Relaxed structures: F-43m BAs(110) on F-43m GaAs(110)

4 cells of BAs(110) on 3 of GaAs(110), with [1-10] along [1-1-2]; the film is strained by +2.4% and +2.4% in the plane and −0.5% along its normal. The learned potential PET-MAD placed the film on the substrate, for up to three pairs of terminations. DFT then relaxed up to 6 Å on each side of the interface, with the rest of the substrate held and the rest of the film rigid, and the same atoms of each slab alone.

The interface (92 As, 56 B and 36 Ga atoms), relaxed in r2SCAN+rVV10:
184
Lattice="3.9949 5.6497 0 -7.9899 5.6497 0 0 0 60.48" pbc="T T F"
As -0.008 1.229 7.231
As -4.003 6.878 7.231
As -0.008 6.878 7.231
Ga -2.005 2.421 7.9
Ga -6 8.071 7.9
Ga -2.005 8.071 7.9
Ga -0.001 0.015 9.384
Ga -3.996 5.665 9.384
Ga -0.001 5.665 9.384
As -5.995 4.246 9.484
As -2 4.246 9.484
As 1.995 4.246 9.484
As -0.001 1.387 11.45
As -3.996 7.037 11.45
As -0.001 7.037 11.45
Ga -1.998 2.811 11.481
Ga -5.993 8.46 11.481
Ga -1.998 8.46 11.481
Ga 0 0 13.463
As -5.992 4.237 13.463
As -1.998 4.237 13.463
As 1.998 4.237 13.463
Ga -3.995 5.65 13.463
Ga 0 5.65 13.463
As 0 1.412 15.461
Ga -1.998 2.825 15.461
Ga 1.998 2.825 15.461
As -3.995 7.062 15.461
As 0 7.062 15.461
Ga -1.998 8.475 15.461
Ga 0 0 17.458
As -5.992 4.237 17.458
As -1.998 4.237 17.458
As 1.998 4.237 17.458
Ga -3.995 5.65 17.458
Ga 0 5.65 17.458
As 0 1.412 19.456
Ga -1.998 2.825 19.456
Ga 1.998 2.825 19.456
As -3.995 7.062 19.456
As 0 7.062 19.456
Ga -1.998 8.475 19.456
Ga 0 0 21.453
As -5.992 4.237 21.453
As -1.998 4.237 21.453
As 1.998 4.237 21.453
Ga -3.995 5.65 21.453
Ga 0 5.65 21.453
As 0 1.412 23.451
Ga -1.998 2.825 23.451
Ga 1.998 2.825 23.451
As -3.995 7.062 23.451
As 0 7.062 23.451
Ga -1.998 8.475 23.451
As 1.977 4.232 25.433
As -2.014 4.253 25.412
Ga -0.017 5.629 25.388
Ga -3.979 11.22 25.382
As -5.965 4.217 25.513
Ga -4.003 5.696 25.52
As 0.075 1.339 27.339
Ga -1.909 2.713 27.287
As 0.022 7.103 27.288
Ga -5.978 8.489 27.425
As -3.989 7.133 27.559
Ga -1.956 8.503 27.595
As -2.148 4.35 29.008
Ga -0.137 5.682 29.196
Ga -0.652 0.476 29.448
As 1.762 4.25 29.377
As -5.582 4.056 29.8
Ga -4.018 6.238 29.87
B -4.389 3.266 31.345
B 2.117 3.45 31.275
As -0.437 6.844 31.323
As -5.978 7.029 31.326
B 0.06 0.6 31.367
As -2.411 4.065 31.386
B -2.457 6.166 31.423
As -3.833 9.803 31.441
As -1.16 1.261 32.927
B -1.132 3.347 32.913
As 0.889 4.118 32.903
B 0.793 6.199 32.936
As -5.157 4.098 33.1
B -5.16 6.25 33.083
As -3.204 6.927 33.132
B -3.08 9.023 33.149
B -0.191 0.576 34.675
B -4.103 3.378 34.709
B 1.82 3.394 34.662
As -2.117 4.089 34.669
B -2.127 6.201 34.72
As -6.193 6.931 34.707
As -0.141 6.915 34.677
As -4.187 9.769 34.716
As -1.159 1.275 36.372
B -1.151 3.387 36.373
As -5.154 4.1 36.372
As 0.838 4.1 36.372
B -5.146 6.212 36.373
B 0.846 6.212 36.373
As -3.157 6.925 36.372
B -3.149 9.036 36.373
B -0.153 0.562 38.054
B -4.147 3.387 38.054
B 1.845 3.387 38.054
As -2.158 4.1 38.053
B -2.15 6.212 38.054
As -6.153 6.925 38.053
As -0.16 6.925 38.053
As -4.155 9.749 38.053
As -1.159 1.275 39.734
B -1.151 3.387 39.735
As -5.154 4.1 39.734
As 0.838 4.1 39.734
B -5.146 6.212 39.735
B 0.846 6.212 39.735
As -3.157 6.925 39.734
B -3.149 9.036 39.735
B -0.153 0.562 41.416
B -4.147 3.387 41.416
B 1.845 3.387 41.416
As -2.158 4.1 41.416
B -2.15 6.212 41.416
As -6.153 6.925 41.416
As -0.16 6.925 41.416
As -4.155 9.749 41.416
As -1.159 1.275 43.097
B -1.151 3.387 43.097
As -5.154 4.1 43.097
As 0.838 4.1 43.097
B -5.146 6.212 43.097
B 0.846 6.212 43.097
As -3.157 6.925 43.097
B -3.149 9.036 43.097
B -0.153 0.562 44.779
B -4.147 3.387 44.779
B 1.845 3.387 44.779
As -2.158 4.1 44.778
B -2.15 6.212 44.779
As -6.153 6.925 44.778
As -0.16 6.925 44.778
As -4.155 9.749 44.778
As -1.159 1.275 46.459
B -1.151 3.387 46.46
As -5.154 4.1 46.459
As 0.838 4.1 46.459
B -5.146 6.212 46.46
B 0.846 6.212 46.46
As -3.157 6.925 46.459
B -3.149 9.036 46.46
B -0.153 0.562 48.141
B -4.147 3.387 48.141
B 1.845 3.387 48.141
As -2.158 4.1 48.14
B -2.15 6.212 48.141
As -6.153 6.925 48.14
As -0.16 6.925 48.14
As -4.155 9.749 48.14
As -1.149 1.273 49.817
B -1.142 3.385 49.81
As -5.144 4.098 49.817
As 0.849 4.098 49.817
B -5.137 6.209 49.81
B 0.856 6.209 49.81
As -3.146 6.923 49.817
B -3.139 9.034 49.81
B -0.15 0.565 51.504
B -4.145 3.39 51.504
B 1.847 3.39 51.504
As -2.189 4.127 51.505
B -2.148 6.215 51.504
As -6.184 6.952 51.505
As -0.192 6.952 51.505
As -4.187 9.777 51.505
B -0.937 3.237 52.776
B -4.932 6.062 52.776
B 1.06 6.062 52.776
B -2.935 8.887 52.776
As -1.125 1.254 53.278
As -5.12 4.079 53.278
As 0.873 4.079 53.278
As -3.122 6.904 53.278

The strained slab of F-43m BAs(110) alone (56 As and 56 B atoms), relaxed in r2SCAN+rVV10:
112
Lattice="3.9949 5.6497 0 -7.9899 5.6497 0 0 0 35.84" pbc="T T F"
As -2.106 4.059 6.883
As -6.101 6.885 6.882
As -0.109 6.884 6.884
As -4.103 9.71 6.883
B 0.079 0.396 7.405
B -3.916 3.221 7.404
B 2.076 3.221 7.404
B -1.919 6.045 7.406
As -1.183 1.29 8.673
B -1.144 3.381 8.672
As -5.178 4.114 8.672
As 0.815 4.114 8.672
B -5.139 6.205 8.672
B 0.854 6.205 8.673
As -3.181 6.939 8.673
B -3.141 9.03 8.673
B -0.136 0.547 10.364
B -4.131 3.373 10.364
B 1.861 3.372 10.364
As -2.148 4.088 10.351
B -2.133 6.197 10.364
As -6.142 6.913 10.351
As -0.15 6.914 10.351
As -4.145 9.738 10.351
As -1.152 1.266 12.036
B -1.144 3.378 12.036
As -5.147 4.091 12.036
As 0.846 4.091 12.036
B -5.139 6.203 12.036
B 0.854 6.203 12.036
As -3.149 6.916 12.036
B -3.141 9.028 12.036
B -0.145 0.553 13.718
B -4.14 3.378 13.718
B 1.853 3.378 13.718
As -2.15 4.091 13.717
B -2.142 6.203 13.718
As -6.145 6.916 13.717
As -0.153 6.916 13.717
As -4.148 9.741 13.717
As -1.152 1.266 15.398
B -1.144 3.378 15.399
As -5.147 4.091 15.398
As 0.846 4.091 15.398
B -5.139 6.203 15.399
B 0.854 6.203 15.399
As -3.149 6.916 15.398
B -3.141 9.028 15.399
B -0.145 0.553 17.08
B -4.14 3.378 17.08
B 1.853 3.378 17.08
As -2.15 4.091 17.079
B -2.142 6.203 17.08
As -6.145 6.916 17.079
As -0.153 6.916 17.079
As -4.148 9.741 17.079
As -1.152 1.266 18.761
B -1.144 3.378 18.761
As -5.147 4.091 18.761
As 0.846 4.091 18.761
B -5.139 6.203 18.761
B 0.854 6.203 18.761
As -3.149 6.916 18.761
B -3.141 9.028 18.761
B -0.145 0.553 20.443
B -4.14 3.378 20.443
B 1.853 3.378 20.443
As -2.15 4.091 20.442
B -2.142 6.203 20.443
As -6.145 6.916 20.442
As -0.153 6.916 20.442
As -4.148 9.741 20.442
As -1.152 1.266 22.123
B -1.144 3.378 22.124
As -5.147 4.091 22.123
As 0.846 4.091 22.123
B -5.139 6.203 22.124
B 0.854 6.203 22.124
As -3.149 6.916 22.123
B -3.141 9.028 22.124
B -0.145 0.553 23.805
B -4.14 3.378 23.805
B 1.853 3.378 23.805
As -2.15 4.091 23.804
B -2.142 6.203 23.805
As -6.145 6.916 23.804
As -0.153 6.916 23.804
As -4.148 9.741 23.804
As -1.141 1.264 25.481
B -1.134 3.376 25.474
As -5.136 4.089 25.481
As 0.856 4.089 25.481
B -5.129 6.201 25.474
B 0.863 6.201 25.474
As -3.139 6.914 25.481
B -3.132 9.026 25.474
B -0.143 0.556 27.168
B -4.138 3.381 27.168
B 1.855 3.381 27.168
As -2.182 4.119 27.169
B -2.14 6.206 27.168
As -6.176 6.943 27.169
As -0.184 6.944 27.169
As -4.179 9.768 27.169
B -0.93 3.229 28.44
B -4.925 6.054 28.44
B 1.068 6.054 28.44
B -2.927 8.879 28.44
As -1.117 1.245 28.941
As -5.112 4.07 28.941
As 0.88 4.07 28.941
As -3.115 6.895 28.941
